Relaxed structures from a DFT study of a regular Si atom (as a self-trapping site) near the interface of monoclinic HfO2(001) on amorphous SiO2

They can include metastable forms and reference structures, such as a clean host or a free molecule. Learned potentials proposed many of the starting structures, and made any amorphous part.

A periodic cell (Hf50O178Si39, charge -1, net moment 1 μB), relaxed in r2SCAN:
267
Lattice="11.4649 0 0 0.1224 11.5557 0 0 0 26.6217" pbc="T T T"
O 0.538 4.087 0.049
O 10.494 1.847 0.102
O 2.878 8.646 0.087
O 7.94 8.844 0.113
O 3.448 11.318 0.076
O 1.159 6.738 0.177
O 6.165 4.165 0.283
O 2.779 2.293 0.507
O 9.659 5.304 0.536
O 0.591 9.317 0.52
O 7.452 0.248 0.634
Hf 5.672 11.411 0.716
O 5.455 7.001 0.783
Hf 3.539 6.788 0.977
Hf 9.998 9.024 0.986
Hf 0.783 2.238 1.226
Hf 7.764 4.497 1.239
Hf 9.127 0.79 1.41
Hf 4.745 3.202 1.383
Hf 0.148 5.595 1.589
Hf 2.418 10.107 1.557
O 3.608 4.888 1.723
Hf 6.836 7.981 1.687
O 1.192 0.313 1.763
O 8.321 2.694 1.789
O 5.87 9.72 1.875
O 10.637 7.359 1.99
O 5.492 1.454 2.348
O 10.152 10.691 2.399
O 0.933 3.782 2.534
O 7.774 6.165 2.471
O 3.312 8.37 2.557
O 10.823 1.756 2.733
O 8.629 8.676 2.716
O 3.897 10.988 2.742
O 6.31 4.029 2.807
O 1.717 6.303 2.786
O 3.59 2.876 3.24
O 8.173 0.573 3.291
O 10.38 5.144 3.263
O 1.302 9.763 3.316
O 5.928 7.599 3.51
Hf 0.228 0.017 3.667
Hf 7.165 2.309 3.69
Hf 2.638 4.631 3.688
Hf 9.515 6.99 3.727
Hf 4.861 9.362 3.743
Hf 3.996 1.065 4.029
Hf 8.696 10.302 4.109
Hf 10.871 3.351 4.164
Hf 6.352 5.693 4.186
Hf 1.793 7.938 4.15
O 1.961 0.824 4.367
O 4.345 5.428 4.427
O 6.674 10.062 4.43
O 8.866 3.071 4.482
O 11.25 7.622 4.533
O 5.895 1.328 5.024
O 1.34 3.637 5.08
O 8.266 5.931 5.132
O 3.674 8.269 5.137
O 10.582 10.552 5.052
O 11.169 1.466 5.319
O 4.39 10.742 5.329
O 6.62 3.795 5.373
O 2.078 6.069 5.375
O 8.966 8.396 5.363
O 3.625 2.015 5.921
O 8.306 11.287 5.926
O 10.529 4.284 6.005
O 1.406 8.868 6.037
O 5.985 6.577 6.054
Hf 1.612 1.747 6.28
Hf 3.949 6.374 6.347
Hf 6.306 10.973 6.292
Hf 8.498 4.064 6.373
Hf 10.862 8.58 6.387
Hf 9.93 0.411 6.715
Hf 5.35 2.761 6.72
Hf 3.148 9.689 6.748
Hf 0.808 5.035 6.777
Hf 7.74 7.346 6.82
O 2.094 11.427 6.976
O 8.957 2.216 7.095
O 4.36 4.536 7.081
O 11.191 6.725 7.103
O 6.725 9.126 7.063
O 6.236 1.052 7.645
O 1.684 3.321 7.684
O 4.018 7.955 7.717
O 10.918 10.266 7.656
O 8.613 5.642 7.808
O 0.1 1.293 7.931
O 4.816 10.556 7.902
O 7.033 3.636 7.985
O 2.442 5.933 7.987
O 9.358 8.199 8.015
O 8.852 0.088 8.513
O 4.369 2.482 8.568
O 11.277 4.717 8.706
O 6.699 7.069 8.681
O 2.288 9.482 8.663
Hf 7.915 1.885 8.897
Hf 5.674 8.838 8.923
Hf 1.115 11.133 8.879
Hf 3.397 4.255 8.966
Hf 10.328 6.484 9.128
Hf 4.711 0.615 9.294
Hf 9.398 9.827 9.344
Hf 0.184 2.837 9.375
Hf 2.475 7.562 9.376
O 0.46 7.7 9.391
Hf 7.109 5.239 9.476
O 2.704 0.445 9.57
O 7.398 9.573 9.703
O 9.633 2.489 9.817
O 5.125 4.942 9.824
O 11.283 10.142 10.216
O 6.599 0.878 10.256
O 2.047 3.27 10.259
O 4.426 7.805 10.306
O 0.479 0.962 10.527
O 7.347 3.31 10.533
O 8.999 5.371 10.451
O 2.861 5.698 10.546
O 5.14 10.251 10.495
O 9.62 7.952 10.695
O 4.33 1.606 11.117
O 8.964 10.989 11.116
O 0.228 6.147 11.26
O 2.105 8.421 11.326
O 11.287 3.511 11.391
O 6.749 6.149 11.507
Hf 11.524 8.25 11.548
Hf 2.316 1.181 11.551
Hf 9.273 3.635 11.605
Hf 7.042 10.514 11.572
Hf 4.673 6.105 11.723
Hf 6.127 2.283 11.782
Hf 1.448 4.727 11.752
Hf 10.752 11.524 11.84
Hf 3.914 9.29 11.893
O 2.923 11.006 12.174
Hf 8.391 7.096 12.344
O 7.57 8.828 12.382
O 4.947 3.904 12.512
O 10.985 9.821 12.679
O 9.616 1.62 12.828
O 7.154 0.73 12.867
O 2.482 2.861 12.853
O 4.586 7.704 12.862
O 5.423 10.532 13.042
O 7.644 3.132 13.058
O 9.582 4.948 13.104
O 2.999 5.584 13.098
O 0.688 0.682 13.165
O 10.53 7.283 13.311
Si 3.939 3.063 13.494
Si 8.224 1.726 13.643
O 4.737 1.595 13.655
O 0.723 5.25 13.793
Si 10.616 5.801 13.983
Si 4.993 0.029 14.217
O 1.512 9.852 14.264
O 8.121 6.91 14.358
Si 2.167 5.822 14.479
Si 0.769 11.313 14.47
O 3.871 3.639 14.976
O 1.991 7.364 14.955
O 3.862 11.024 15.036
O 10.701 11.09 15.026
O 8.14 1.672 15.271
O 6.096 0.18 15.385
Si 1.469 8.79 15.481
O 10.479 5.454 15.571
O 8.843 9.191 15.561
Si 8.199 7.694 15.745
O 1.458 0.376 15.761
O 11.399 8.712 15.973
Si 10.244 9.858 15.985
Si 6.83 1.343 16.211
Si 2.849 11.046 16.277
O 5.908 2.681 16.397
Si 4.534 3.548 16.437
O 6.731 7.809 16.398
O 2.401 9.508 16.623
O 4.745 5.095 16.841
O 9.036 6.972 16.974
Si 10.262 5.939 17.099
O 3.411 2.874 17.378
O 10.146 10.441 17.48
O 3.371 0.217 17.566
O 0.161 6.65 17.611
O 7.157 0.764 17.69
O 4.55 7.675 17.662
Si 6.06 8.291 17.766
O 6.289 9.879 17.854
Si 4.187 6.119 17.964
O 2.604 5.97 18.149
O 10.01 4.767 18.236
Si 3.025 1.62 18.308
O 1.458 1.636 18.678
Si 6.989 11.066 18.704
Si 1.21 6.417 18.809
Si 10.014 10.612 19.064
O 6.643 7.689 19.174
O 4.956 5.664 19.309
O 8.417 10.676 19.389
O 10.669 0.398 19.509
O 3.959 1.741 19.609
Si 10.703 4.429 19.697
O 1.391 7.769 19.653
Si 0.346 1.482 19.848
O 0.637 5.245 19.764
O 10.747 9.387 19.849
O 11.019 2.876 19.942
O 5.899 11.373 19.858
Si 6.138 6.447 20.075
O 7.385 5.472 20.337
O 1.784 10.206 20.443
Si 0.724 8.97 20.479
Si 4.79 0.822 20.642
O 9.79 4.872 20.959
O 1.145 1.066 21.22
O 5.816 1.765 21.444
O 3.646 0.065 21.543
O 5.483 6.858 21.511
Si 8.32 5.026 21.578
Si 2.167 11.303 21.59
O 5.213 4.229 21.984
O 0.534 8.535 22.032
O 7.735 3.603 22.153
Si 6.225 3.019 22.356
Si 5.032 5.728 22.585
O 8.29 6.198 22.719
O 1.701 10.651 23.022
O 3.539 5.862 23.117
Si 0.737 9.366 23.408
O 6.032 2.46 23.87
O 5.999 5.832 23.878
O 10.76 9.83 23.945
Si 7.388 6.612 24.023
O 10.112 0.714 24.331
O 7.103 8.175 24.27
O 11.245 2.987 24.41
O 1.702 4.699 24.355
O 8.267 10.42 24.502
O 3.516 1.434 24.58
Si 3.213 5.191 24.571
O 1.334 8.436 24.586
O 10.696 5.497 24.754
Si 9.794 10.778 24.809
Si 4.795 2.431 24.894
O 4.136 3.896 24.913
Si 0.33 4.364 25.066
Si 11.09 1.615 25.207
O 8.14 6.031 25.339
Si 7.263 9.426 25.313
O 1.121 1.056 25.655
O 3.453 6.231 25.721
O 5.931 10.212 25.725
Si 9.692 6.223 25.79
Si 2.753 1.088 25.975
O 10.14 7.737 25.992
Si 1.379 8.228 26.19
O 5.217 1.835 26.359
O 9.975 10.773 26.422

A periodic cell (Hf50O178Si39, charge +2), relaxed in r2SCAN:
267
Lattice="11.4649 0 0 0.1224 11.5557 0 0 0 26.6217" pbc="T T T"
O 0.537 4.077 0.033
O 10.476 1.843 0.083
O 2.886 8.638 0.079
O 7.933 8.843 0.101
O 3.433 11.309 0.084
O 1.196 6.721 0.211
O 6.104 4.151 0.281
O 2.768 2.284 0.495
O 9.647 5.28 0.545
O 0.586 9.297 0.501
O 7.444 0.252 0.604
Hf 5.673 11.396 0.629
O 5.479 6.994 0.727
Hf 3.566 6.771 0.887
Hf 9.987 9.016 0.95
Hf 0.766 2.232 1.195
Hf 7.721 4.503 1.202
Hf 9.112 0.796 1.375
Hf 4.687 3.182 1.352
Hf 2.392 10.09 1.534
Hf 0.124 5.579 1.565
O 3.578 4.906 1.739
Hf 6.812 8.004 1.657
O 1.17 0.308 1.766
O 8.277 2.699 1.789
O 5.816 9.73 1.868
O 10.622 7.356 1.994
O 5.449 1.453 2.351
O 7.734 6.17 2.447
O 10.112 10.698 2.39
O 0.892 3.769 2.53
O 3.266 8.343 2.562
O 10.793 1.753 2.724
O 8.598 8.679 2.705
O 6.271 4.037 2.804
O 3.821 10.963 2.788
O 1.628 6.267 2.854
O 3.514 2.852 3.216
O 10.314 5.122 3.236
O 8.122 0.568 3.271
O 1.227 9.735 3.275
O 5.872 7.585 3.485
Hf 0.189 -0.001 3.626
Hf 7.114 2.299 3.647
Hf 2.601 4.62 3.674
Hf 9.474 6.971 3.678
Hf 4.807 9.347 3.728
Hf 3.95 1.055 4.002
Hf 10.835 3.357 4.125
Hf 6.294 5.693 4.141
Hf 1.749 7.932 4.115
Hf 8.642 10.309 4.067
O 1.909 0.797 4.402
O 6.627 10.045 4.443
O 8.828 3.044 4.496
O 4.295 5.401 4.471
O 11.199 7.574 4.561
O 5.838 1.315 5.027
O 10.521 10.547 5.041
O 1.282 3.637 5.097
O 8.192 5.931 5.107
O 3.623 8.246 5.163
O 11.118 1.471 5.327
O 8.906 8.392 5.348
O 6.567 3.783 5.374
O 2.037 6.076 5.436
O 4.339 10.717 5.353
O 3.568 2.047 5.9
O 8.254 11.305 5.926
O 10.473 4.385 5.962
O 1.342 8.963 5.951
O 5.931 6.592 6.051
Hf 1.567 1.742 6.252
Hf 8.452 4.068 6.31
Hf 10.813 8.644 6.302
Hf 6.252 10.97 6.271
Hf 3.907 6.365 6.358
Hf 9.87 0.442 6.678
Hf 5.294 2.745 6.684
Hf 3.086 9.655 6.734
Hf 0.75 5.06 6.758
Hf 7.671 7.36 6.751
O 2.088 11.439 7.034
O 8.941 2.261 7.139
O 4.329 4.531 7.136
O 6.671 9.125 7.094
O 11.286 6.857 7.217
O 10.849 10.307 7.64
O 6.191 1.061 7.659
O 1.625 3.361 7.716
O 8.542 5.663 7.766
O 3.97 7.957 7.777
O 0.063 1.323 7.946
O 4.75 10.532 7.934
O 6.973 3.643 7.99
O 9.323 8.225 7.98
O 2.412 5.921 8.073
O 8.807 0.129 8.524
O 4.25 2.43 8.536
O 2.011 9.317 8.59
O 11.119 4.711 8.65
O 6.635 7.043 8.699
Hf 1.054 11.131 8.844
Hf 7.875 1.9 8.892
Hf 3.29 4.19 8.932
Hf 5.624 8.81 8.921
Hf 10.206 6.528 8.986
Hf 4.679 0.599 9.27
Hf 9.343 9.87 9.296
Hf 0.116 2.888 9.354
Hf 7.048 5.204 9.396
Hf 2.442 7.538 9.448
O 2.671 0.281 9.642
O 7.36 9.562 9.705
O 9.601 2.495 9.907
O 5.033 4.902 9.868
O 0.462 7.124 9.928
O 11.237 10.106 10.2
O 6.561 0.844 10.259
O 1.983 3.172 10.313
O 8.903 5.467 10.43
O 4.375 7.716 10.425
O 0.425 0.998 10.523
O 7.295 3.323 10.546
O 5.099 10.207 10.514
O 9.589 7.995 10.611
O 2.748 5.58 10.692
O 4.285 1.61 11.083
O 8.945 10.956 11.127
O 2.063 8.624 11.284
O 11.24 3.851 11.378
Hf 2.29 1.16 11.512
O 6.649 6.116 11.531
Hf 9.175 3.672 11.626
Hf 4.674 5.888 11.639
Hf 11.486 8.407 11.627
Hf 7.038 10.465 11.574
Hf 10.581 0.07 11.823
Hf 6.1 2.201 11.793
Hf 3.866 9.402 11.928
Hf 1.575 4.501 11.962
Hf 8.426 7.076 12.071
O 2.958 11.046 12.272
O 7.468 8.719 12.365
O 4.944 3.829 12.531
O 10.996 9.95 12.711
O 9.618 1.699 12.814
O 1.244 6.754 12.795
O 7.187 0.693 12.867
O 2.477 2.855 12.861
O 10.334 7.351 13.017
O 0.709 0.673 13.121
O 7.601 3.111 13.056
O 9.385 5.075 13.052
O 3.947 7.633 13.062
O 5.445 10.47 13.066
O 3.183 5.332 13.32
O 0.554 5.639 13.54
O 4.731 1.533 13.603
Si 3.948 3.025 13.574
Si 8.219 1.726 13.66
Si 2.726 6.815 13.745
Si 10.117 6.077 14.108
Si 5.155 11.549 14.248
O 1.579 9.786 14.275
Si 0.85 11.286 14.437
O 8.625 6.83 14.583
O 3.782 3.405 15.088
O 3.937 10.925 15.06
O 10.812 11.068 15.054
O 2.273 7.389 15.167
O 8.18 1.679 15.274
O 6.149 0.205 15.375
O 10.583 5.436 15.545
Si 1.583 8.812 15.591
O 1.578 0.423 15.654
O 8.965 9.211 15.728
Si 8.448 7.685 15.967
O 11.49 8.661 15.977
Si 10.39 9.88 16.081
Si 6.874 1.355 16.242
Si 2.928 11.123 16.299
O 5.956 2.695 16.399
O 6.925 7.696 16.445
Si 4.566 3.542 16.492
O 4.752 5.136 16.66
O 2.416 9.624 16.722
Si 10.485 5.856 17.143
O 9.303 6.966 17.147
O 3.504 0.347 17.506
O 10.399 10.5 17.545
O 3.539 2.987 17.592
O 0.427 6.521 17.555
O 4.69 7.667 17.616
O 7.213 0.76 17.698
Si 6.198 8.265 17.781
O 6.445 9.851 17.793
Si 4.346 6.099 17.907
O 10.21 4.699 18.273
O 2.809 5.944 18.286
Si 3.138 1.656 18.409
O 1.568 1.589 18.741
Si 7.09 11.036 18.701
Si 1.381 6.385 18.856
O 5.263 5.555 19.114
Si 10.147 10.631 19.131
O 6.762 7.697 19.199
O 8.535 10.672 19.352
O 10.771 0.407 19.634
O 1.482 7.786 19.622
O 4.066 1.664 19.706
Si 10.858 4.412 19.778
O 0.766 5.266 19.839
O 5.986 11.282 19.849
O 10.84 9.378 19.889
Si 0.484 1.463 19.951
Si 6.288 6.39 20.034
O 11.198 2.873 20.05
O 7.547 5.465 20.359
Si 0.823 8.955 20.498
O 1.887 10.186 20.483
Si 4.918 0.724 20.701
O 9.913 4.845 21.017
O 1.308 1.04 21.299
O 5.491 6.747 21.408
O 5.982 1.653 21.475
Si 8.434 4.992 21.622
O 3.909 11.526 21.616
Si 2.296 11.251 21.653
O 5.278 4.128 21.924
O 0.615 8.494 22.04
O 7.817 3.575 22.184
Si 6.316 2.956 22.353
Si 5.064 5.631 22.503
O 8.366 6.158 22.769
O 3.568 5.765 23.038
O 1.793 10.593 23.071
Si 0.793 9.326 23.413
O 6.016 5.772 23.808
O 6.056 2.439 23.878
Si 7.391 6.556 24.018
O 10.821 9.814 23.951
O 10.109 0.695 24.311
O 1.692 4.713 24.334
O 7.098 8.119 24.267
O 11.251 2.973 24.39
Si 3.222 5.158 24.507
O 8.297 10.364 24.468
O 3.515 1.4 24.565
O 1.345 8.362 24.588
O 10.676 5.475 24.755
Si 9.817 10.75 24.78
Si 4.795 2.404 24.865
O 4.117 3.859 24.904
Si 0.328 4.353 25.042
Si 11.079 1.605 25.181
Si 7.276 9.389 25.27
O 8.103 5.987 25.376
O 1.108 1.054 25.666
O 3.476 6.215 25.653
O 5.945 10.188 25.684
Si 9.667 6.187 25.787
Si 2.744 1.074 25.956
O 10.124 7.7 26.003
Si 1.386 8.201 26.184
O 5.2 1.81 26.346
O 9.97 10.761 26.406

A periodic cell (Hf50O178Si39, charge +1, net moment 1 μB), relaxed in r2SCAN:
267
Lattice="11.4649 0 0 0.1224 11.5557 0 0 0 26.6217" pbc="T T T"
O 0.53 4.075 0.028
O 10.477 1.834 0.076
O 2.879 8.638 0.06
O 7.935 8.852 0.112
O 3.437 11.311 0.079
O 1.183 6.721 0.194
O 6.108 4.159 0.281
O 2.763 2.287 0.491
O 9.644 5.279 0.543
O 0.584 9.296 0.485
O 7.443 0.258 0.597
O 5.475 7.013 0.717
Hf 5.669 11.406 0.657
Hf 3.564 6.778 0.893
Hf 9.99 9.015 0.955
Hf 0.764 2.231 1.195
Hf 7.725 4.499 1.209
Hf 9.11 0.793 1.376
Hf 4.693 3.188 1.359
Hf 2.392 10.089 1.525
Hf 0.126 5.58 1.564
O 3.588 4.911 1.735
Hf 6.818 7.997 1.667
O 1.174 0.308 1.758
O 8.283 2.695 1.785
O 5.838 9.733 1.876
O 10.624 7.355 1.993
O 5.452 1.45 2.345
O 7.735 6.166 2.448
O 10.112 10.694 2.38
O 0.897 3.769 2.524
O 3.273 8.347 2.544
O 10.796 1.749 2.721
O 8.605 8.669 2.723
O 6.275 4.03 2.804
O 1.641 6.268 2.835
O 3.832 10.963 2.771
O 3.52 2.854 3.212
O 10.321 5.122 3.232
O 8.121 0.561 3.265
O 1.228 9.732 3.255
O 5.866 7.578 3.477
Hf 0.197 0 3.627
Hf 7.122 2.298 3.658
Hf 2.604 4.623 3.679
Hf 9.486 6.97 3.696
Hf 4.816 9.35 3.726
Hf 3.955 1.055 4.004
Hf 10.842 3.356 4.129
Hf 1.755 7.934 4.108
Hf 8.651 10.309 4.077
Hf 6.304 5.691 4.151
O 1.916 0.789 4.397
O 8.835 3.042 4.489
O 4.305 5.39 4.473
O 6.638 10.025 4.45
O 11.21 7.567 4.561
O 5.844 1.317 5.019
O 10.529 10.556 5.033
O 1.291 3.64 5.088
O 8.204 5.931 5.105
O 3.629 8.249 5.147
O 11.129 1.475 5.324
O 4.354 10.726 5.338
O 6.577 3.784 5.374
O 2.047 6.081 5.421
O 8.936 8.388 5.389
O 3.572 2.053 5.89
O 1.345 8.978 5.914
O 8.26 11.312 5.914
O 10.48 4.378 5.954
O 5.944 6.601 6.046
Hf 1.572 1.741 6.263
Hf 8.461 4.062 6.322
Hf 10.839 8.62 6.334
Hf 6.262 10.964 6.276
Hf 3.915 6.356 6.362
Hf 9.886 0.431 6.678
Hf 5.292 2.752 6.693
Hf 3.092 9.657 6.722
Hf 0.754 5.062 6.764
Hf 7.686 7.347 6.779
O 2.115 11.449 7.033
O 8.944 2.245 7.125
O 4.346 4.536 7.144
O 6.709 9.132 7.107
O 11.28 6.847 7.222
O 6.188 1.057 7.648
O 10.85 10.292 7.637
O 1.627 3.356 7.708
O 8.55 5.653 7.763
O 3.988 7.959 7.761
O 0.074 1.295 7.941
O 4.763 10.523 7.925
O 6.982 3.635 7.984
O 2.425 5.918 8.047
O 9.339 8.191 8.083
O 8.794 0.097 8.505
O 4.25 2.432 8.534
O 1.99 9.303 8.499
O 11.129 4.707 8.625
O 6.635 7.031 8.687
Hf 7.872 1.887 8.886
Hf 5.649 8.81 8.93
Hf 1.069 11.113 8.855
Hf 3.288 4.202 8.969
Hf 10.22 6.501 9.063
Hf 4.685 0.6 9.271
Hf 9.353 9.884 9.32
Hf 0.133 2.887 9.357
Hf 7.047 5.196 9.404
Hf 2.484 7.555 9.42
O 2.685 0.247 9.658
O 7.392 9.516 9.732
O 9.6 2.45 9.867
O 5.043 4.899 9.88
O 0.506 7.154 9.881
O 6.571 0.837 10.249
O 11.24 10.09 10.205
O 1.988 3.162 10.308
O 8.889 5.391 10.399
O 4.404 7.727 10.398
O 0.427 0.973 10.535
O 7.289 3.299 10.524
O 5.131 10.225 10.503
O 2.758 5.604 10.669
O 9.707 7.813 10.867
O 4.297 1.618 11.069
O 2.103 8.843 11.099
O 8.957 10.954 11.129
O 11.214 3.869 11.254
Hf 2.293 1.186 11.515
Hf 9.18 3.635 11.569
O 6.656 6.129 11.57
Hf 7.05 10.451 11.592
Hf 4.635 5.916 11.651
Hf 0.145 8.348 11.654
Hf 6.103 2.198 11.791
Hf 10.729 11.554 11.848
Hf 3.859 9.457 11.901
Hf 1.515 4.537 12.047
Hf 8.368 7.001 12.285
O 3.018 11.124 12.344
O 7.476 8.724 12.367
O 4.962 3.854 12.523
O 1.307 6.914 12.635
O 10.963 9.845 12.722
O 9.633 1.666 12.795
O 2.514 2.855 12.843
O 7.199 0.685 12.864
O 7.617 3.097 13.033
O 9.368 5.041 13.031
O 3.91 7.703 13.01
O 0.709 0.657 13.13
O 5.464 10.488 13.07
O 3.176 5.404 13.281
O 4.777 1.57 13.605
Si 8.238 1.718 13.642
Si 3.965 3.052 13.559
Si 2.616 6.894 13.624
O 10.621 7.108 13.611
O 0.437 4.714 13.695
Si 10.552 5.474 14.079
Si 5.051 0.022 14.236
O 1.574 9.824 14.288
O 8.422 7.045 14.363
Si 0.865 11.32 14.474
O 3.805 3.456 15.069
O 2.228 7.409 15.107
O 3.948 10.998 15.066
O 10.816 11.109 15.058
O 8.191 1.694 15.261
O 6.168 0.212 15.371
O 10.306 5.128 15.642
Si 1.594 8.83 15.59
O 1.581 0.437 15.706
O 8.987 9.266 15.686
Si 8.418 7.75 15.829
O 11.534 8.758 16.1
Si 10.395 9.928 16.097
Si 6.883 1.373 16.226
Si 2.95 11.133 16.315
O 5.958 2.707 16.394
O 6.915 7.768 16.397
Si 4.57 3.56 16.48
O 4.771 5.144 16.699
O 2.49 9.614 16.701
O 9.258 6.979 16.994
Si 10.342 5.786 17.13
O 0.334 6.408 17.459
O 10.307 10.581 17.55
O 3.489 0.349 17.553
O 3.527 2.991 17.563
O 4.691 7.681 17.612
O 7.208 0.783 17.69
Si 6.202 8.276 17.757
O 6.433 9.865 17.815
Si 4.31 6.125 17.908
O 2.752 5.998 18.223
Si 3.109 1.685 18.406
O 10.051 4.744 18.363
O 1.534 1.639 18.736
Si 7.059 11.072 18.699
Si 1.295 6.389 18.762
Si 10.09 10.691 19.137
O 5.171 5.594 19.166
O 6.766 7.676 19.169
O 8.486 10.728 19.398
O 1.347 7.814 19.501
O 10.73 0.461 19.634
O 4.013 1.724 19.725
Si 10.801 4.448 19.809
O 0.715 5.296 19.8
O 5.934 11.335 19.825
Si 0.453 1.503 19.946
O 10.776 9.436 19.899
Si 6.259 6.404 20.036
O 11.171 2.913 20.077
O 7.511 5.461 20.364
O 1.851 10.182 20.448
Si 0.765 8.966 20.452
Si 4.87 0.761 20.692
O 9.894 4.877 21.078
O 1.277 1.043 21.284
O 5.5 6.78 21.431
O 5.934 1.674 21.486
Si 8.398 5.009 21.637
Si 2.258 11.246 21.621
O 3.869 11.53 21.59
O 5.262 4.156 21.937
O 0.598 8.479 21.997
O 7.793 3.585 22.193
Si 6.29 2.973 22.361
Si 5.051 5.66 22.515
O 8.322 6.179 22.778
O 3.55 5.788 23.04
O 1.761 10.58 23.037
Si 0.768 9.307 23.379
O 5.985 5.791 23.835
O 6.047 2.455 23.886
O 10.794 9.793 23.917
Si 7.364 6.572 24.04
O 10.121 0.681 24.301
O 1.676 4.725 24.328
O 7.077 8.134 24.289
O 11.251 2.966 24.387
Si 3.206 5.169 24.507
O 8.286 10.371 24.47
O 3.514 1.404 24.565
O 1.327 8.358 24.566
O 10.655 5.464 24.75
Si 9.814 10.738 24.77
Si 4.786 2.414 24.872
O 4.099 3.866 24.895
Si 0.315 4.351 25.039
Si 11.082 1.595 25.177
Si 7.267 9.405 25.289
O 8.089 5.994 25.385
O 1.111 1.045 25.658
O 3.465 6.219 25.655
O 5.938 10.201 25.7
Si 9.658 6.188 25.788
Si 2.744 1.076 25.956
O 10.116 7.699 25.998
Si 1.379 8.2 26.166
O 5.194 1.821 26.35
O 9.975 10.751 26.393
